Relaxed structures: P42/nmc ZrO2(001) on P-31m CaSb2O6(10-12)

4 cells of ZrO2(001) on 1 of CaSb2O6(10-12), with [110] along [1-210]; the film is strained by +3.3% and +2.0% in the plane and −0.8% along its normal. The learned potential PET-MAD placed the film on the substrate, for up to three pairs of terminations. DFT then relaxed up to 6 Å on each side of the interface, with the rest of the substrate held and the rest of the film rigid, and the same atoms of each slab alone.

The interface (9 Ca, 110 O, 18 Sb and 28 Zr atoms), relaxed in r2SCAN+rVV10:
165
Lattice="5.2529 0 0 0 10.3765 0 0 0 51.2" pbc="T T F"
O 0.465 4.649 6.602
O 4.795 1.276 6.77
Sb 0.31 2.856 7.373
O 3.603 6.506 7.379
Ca 5.187 9.666 7.793
O 0.934 7.487 7.929
O 1.991 2.406 7.98
Sb 5.198 5.731 8.216
O 4.58 3.854 8.752
O 3.241 9.002 8.79
Sb 2.6 7.085 8.969
O 1.619 5.382 9.267
O 0.94 0.024 9.694
Ca 2.639 3.29 9.893
O 4.266 6.444 9.878
O 3.605 1.064 10.257
Sb 2.615 9.729 10.55
O 1.91 7.878 10.693
O 0.698 2.525 11.089
Sb 5.244 0.677 11.317
O 4.281 9.319 11.57
O 3.606 4.025 11.891
Ca 5.237 7.164 11.966
O 1.66 0.017 12.186
O 0.966 5.055 12.46
Sb 0 3.338 12.763
O 4.559 1.484 12.991
O 3.32 6.522 13.264
Sb 2.626 4.668 13.492
O 1.66 2.952 13.795
O 0.966 7.99 14.069
Ca 2.626 0.809 14.221
O 4.287 4.005 14.373
O 3.593 9.044 14.647
Sb 2.626 7.327 14.95
O 1.933 5.473 15.178
O 0.694 0.135 15.452
Sb 0 8.657 15.68
O 4.287 6.94 15.983
O 3.593 1.602 16.256
Ca 0 4.798 16.409
O 1.66 7.994 16.561
O 0.966 2.656 16.834
Sb 0 0.939 17.138
O 4.559 9.462 17.365
O 3.32 4.123 17.639
Sb 2.626 2.269 17.867
O 1.66 0.552 18.17
O 0.966 5.591 18.444
Ca 2.626 8.787 18.596
O 4.287 1.606 18.748
O 3.593 6.645 19.022
Sb 2.626 4.928 19.325
O 1.933 3.074 19.553
O 0.694 8.112 19.827
Sb 0 6.258 20.054
O 4.287 4.541 20.358
O 3.582 9.59 20.618
Ca 5.244 2.411 20.784
O 1.659 5.594 20.933
O 0.949 0.266 21.194
Sb 5.242 8.924 21.494
O 4.559 7.071 21.734
O 3.283 1.744 22.009
Sb 2.608 10.249 22.225
O 1.638 8.538 22.535
O 0.919 3.223 22.858
Ca 2.664 6.429 23.011
O 4.267 9.585 23.1
O 3.534 4.271 23.491
Sb 2.574 2.525 23.701
O 1.915 0.656 23.905
O 0.75 5.699 24.164
Sb 5.201 3.863 24.485
O 4.201 2.151 24.729
O 3.486 7.051 25.046
Ca 5.204 0.066 25.091
O 1.518 2.968 25.331
Sb 5.221 6.767 25.607
O 0.912 8.451 25.73
O 4.905 4.664 26.244
O 3.126 9.674 26.929
O 0.227 1.273 27.103
O 2.439 4.588 27.217
O 0.207 6.785 27.502
Zr 1.369 3.015 27.627
Zr 1.734 8.462 27.765
Zr 3.972 5.334 28.224
Zr 4.131 0.39 28.275
O 2.773 1.945 28.668
O 2.821 7.059 28.697
O 0.263 9.29 28.947
O 0.091 3.898 28.983
O 2.757 9.491 29.612
O 2.784 4.397 29.79
O 5.072 1.292 29.945
O 4.983 6.348 29.933
Zr 3.691 7.838 30.55
Zr 3.685 2.736 30.579
Zr 1.086 5.11 30.774
Zr 1.122 10.289 30.772
O 2.506 1.348 31.533
O 2.463 6.553 31.556
O 5.12 8.877 31.638
O 5.142 3.689 31.697
O 2.547 3.804 32.291
O 2.53 9.02 32.252
O 0.134 0.933 32.423
O 0.1 6.158 32.42
Zr 1.45 2.253 33.308
Zr 4.076 4.847 33.308
Zr 1.45 7.441 33.308
Zr 4.076 10.036 33.308
O 2.768 0.96 34.315
O 0.141 3.554 34.315
O 2.768 6.148 34.315
O 0.141 8.743 34.315
O 0.142 0.96 34.878
O 2.769 3.554 34.878
O 0.142 6.148 34.878
O 2.769 8.742 34.878
Zr 4.076 2.253 35.888
Zr 1.45 4.847 35.888
Zr 4.076 7.441 35.888
Zr 1.45 10.036 35.888
O 2.766 0.955 36.896
O 0.139 3.549 36.896
O 2.766 6.143 36.896
O 0.139 8.738 36.896
O 0.138 0.956 37.457
O 2.764 3.55 37.457
O 0.138 6.144 37.457
O 2.764 8.738 37.457
Zr 1.45 2.253 38.466
Zr 4.076 4.847 38.466
Zr 1.45 7.441 38.466
Zr 4.076 10.036 38.466
O 2.776 0.969 39.435
O 0.15 3.564 39.435
O 2.776 6.158 39.435
O 0.15 8.752 39.435
O 0.142 0.96 40.096
O 2.769 3.554 40.096
O 0.142 6.148 40.096
O 2.769 8.743 40.096
Zr 4.059 2.24 41.063
Zr 1.433 4.834 41.063
Zr 4.059 7.428 41.063
Zr 1.433 10.022 41.063
O 2.764 0.932 41.991
O 0.137 3.526 41.991
O 2.764 6.12 41.991
O 0.137 8.715 41.991
O 0.145 0.925 42.789
O 2.771 3.519 42.789
O 0.145 6.113 42.789
O 2.771 8.707 42.789
Zr 1.456 2.223 43.673
Zr 4.083 4.817 43.673
Zr 1.456 7.412 43.673
Zr 4.083 10.006 43.673
O 2.769 0.928 44.577
O 0.142 3.522 44.577
O 2.769 6.117 44.577
O 0.142 8.711 44.577

The strained slab of P42/nmc ZrO2(001) alone (56 O and 28 Zr atoms), relaxed in r2SCAN+rVV10:
84
Lattice="5.2529 0 0 0 10.3765 0 0 0 30.72" pbc="T T F"
O 1.33 1.063 6.603
O 3.954 3.657 6.605
O 1.329 6.251 6.604
O 3.954 8.845 6.605
Zr 2.688 2.415 7.462
Zr 0.062 5.01 7.46
Zr 2.688 7.603 7.462
Zr 0.062 10.198 7.46
O 3.806 0.924 8.295
O 1.177 3.518 8.296
O 3.806 6.113 8.295
O 1.177 8.707 8.296
O 0.866 0.649 9.316
O 3.489 3.24 9.319
O 0.865 5.836 9.317
O 3.488 8.428 9.319
Zr 4.62 1.717 10.193
Zr 1.992 4.311 10.195
Zr 4.62 6.905 10.193
Zr 1.991 9.5 10.195
O 3.177 0.588 11.105
O 0.548 3.182 11.105
O 3.176 5.776 11.105
O 0.547 8.37 11.105
O 0.361 0.735 11.913
O 2.984 3.331 11.914
O 0.36 5.924 11.913
O 2.983 8.52 11.915
Zr 1.478 2.222 12.866
Zr 4.105 4.816 12.866
Zr 1.478 7.41 12.866
Zr 4.105 10.004 12.866
O 2.796 0.929 13.873
O 0.17 3.523 13.873
O 2.796 6.117 13.873
O 0.17 8.711 13.873
O 0.17 0.928 14.437
O 2.797 3.523 14.437
O 0.17 6.117 14.437
O 2.797 8.711 14.437
Zr 4.104 2.222 15.446
Zr 1.478 4.816 15.446
Zr 4.104 7.41 15.446
Zr 1.478 10.004 15.446
O 2.794 0.924 16.454
O 0.168 3.518 16.454
O 2.794 6.112 16.454
O 0.168 8.706 16.454
O 0.166 0.924 17.016
O 2.792 3.518 17.016
O 0.166 6.112 17.016
O 2.792 8.707 17.016
Zr 1.478 2.222 18.024
Zr 4.105 4.816 18.024
Zr 1.478 7.41 18.024
Zr 4.105 10.004 18.024
O 2.805 0.938 18.993
O 0.178 3.532 18.993
O 2.805 6.126 18.993
O 0.178 8.72 18.993
O 0.171 0.929 19.655
O 2.797 3.523 19.655
O 0.171 6.117 19.655
O 2.797 8.711 19.655
Zr 4.088 2.208 20.622
Zr 1.461 4.802 20.622
Zr 4.088 7.396 20.622
Zr 1.461 9.991 20.622
O 2.792 0.901 21.549
O 0.166 3.495 21.549
O 2.792 6.089 21.549
O 0.166 8.683 21.549
O 0.173 0.893 22.347
O 2.799 3.487 22.347
O 0.173 6.082 22.347
O 2.799 8.676 22.347
Zr 1.484 2.192 23.231
Zr 4.111 4.786 23.231
Zr 1.484 7.38 23.231
Zr 4.111 9.974 23.231
O 2.797 0.897 24.135
O 0.171 3.491 24.135
O 2.797 6.085 24.135
O 0.171 8.679 24.135
